Relaxed structures: In0.25Ga0.75As0.4375P0.5625/In0.375Al0.625P on GaAs(001)

Each layer is strained to the substrate's lattice, and an alloy is one quasirandom cell.

A superlattice of the two layers (Al15As11Ga18In15P37), relaxed in r2SCAN:
96
Lattice="7.9917 0 0 0 7.9917 0 0 0 33.6156" pbc="T T T"
Ga 0.006 7.916 0.569
Ga 3.989 7.925 0.635
Ga 0.041 4.091 0.653
Ga 3.949 4.077 0.701
P 1.98 4.133 2.038
As 6.005 4.115 2.043
As 1.967 7.876 2.009
As 6.023 7.875 1.992
In 1.933 2.039 3.455
In 6.059 1.979 3.506
Ga 1.973 5.97 3.529
Ga 6.012 6.014 3.549
P 3.998 6.063 4.83
P 7.982 5.981 4.907
As 3.979 1.905 5.013
P 0.018 2.014 5.091
Ga 7.979 4.043 6.344
Ga 0.03 7.944 6.288
Ga 3.962 7.883 6.344
In 4.024 4.077 6.399
P 1.972 7.865 7.64
P 1.883 4.102 7.73
As 6.019 7.966 7.73
P 6.12 4.005 7.82
In 1.939 1.965 9.08
Ga 1.918 6.006 9.09
Ga 6.073 5.958 9.144
Ga 6.067 2.023 9.151
As 3.98 5.986 10.439
P 0.015 6.001 10.504
As 4.072 2.001 10.566
P 7.922 1.989 10.619
Ga 0.031 4.042 11.875
Ga 3.951 4.04 11.911
Ga 4.011 7.943 11.904
Ga 7.974 7.945 11.869
P 1.991 4.079 13.239
As 5.989 4.093 13.257
As 1.986 7.909 13.272
As 6.005 7.886 13.31
Ga 2 5.935 14.713
In 6.015 2.015 14.796
In 1.975 2.053 14.754
Ga 5.985 5.965 14.793
P 0.015 5.89 16.053
P 3.975 5.975 16.111
P 0.012 2.092 16.323
As 3.981 1.992 16.391
Al 0.004 4.075 17.575
Al 3.99 4.111 17.598
In 0.015 7.903 17.604
Al 3.983 7.856 17.597
P 1.994 4.143 18.902
P 5.996 4.144 18.891
P 2.113 7.857 19.028
P 5.881 7.855 19
In 2.039 2.04 20.335
In 5.951 2.035 20.322
Al 2.023 5.96 20.419
Al 5.968 5.963 20.407
P 7.989 5.99 21.676
P 7.988 1.995 21.789
P 3.998 5.879 21.781
P 4 2.105 21.914
Al 3.998 4.02 23.268
In 7.99 4.019 23.273
In 3.997 7.961 23.268
In 7.991 7.963 23.271
P 2.11 4.007 24.702
P 5.882 4.007 24.703
P 1.999 0 24.818
P 5.992 0 24.819
Al 5.961 5.967 26.049
Al 2.032 2.035 26.062
Al 5.96 2.036 26.06
Al 2.032 5.968 26.051
P 7.991 2.118 27.324
P 7.99 5.881 27.281
P 3.998 2.004 27.445
P 3.998 5.999 27.404
Al 3.997 4.025 28.741
Al 7.991 4.026 28.733
In 7.985 7.973 28.712
Al 4 7.973 28.752
P 1.999 4.087 30.045
P 5.992 4.088 30.051
P 2.09 7.914 30.133
P 5.899 7.919 30.157
In 2.016 2.028 31.537
Al 2.019 5.978 31.478
Al 5.971 5.971 31.494
In 5.974 2.041 31.562
P 0.007 5.98 32.782
P 3.986 5.97 32.847
P 0.01 2.025 33.058
P 3.982 2.027 33.107
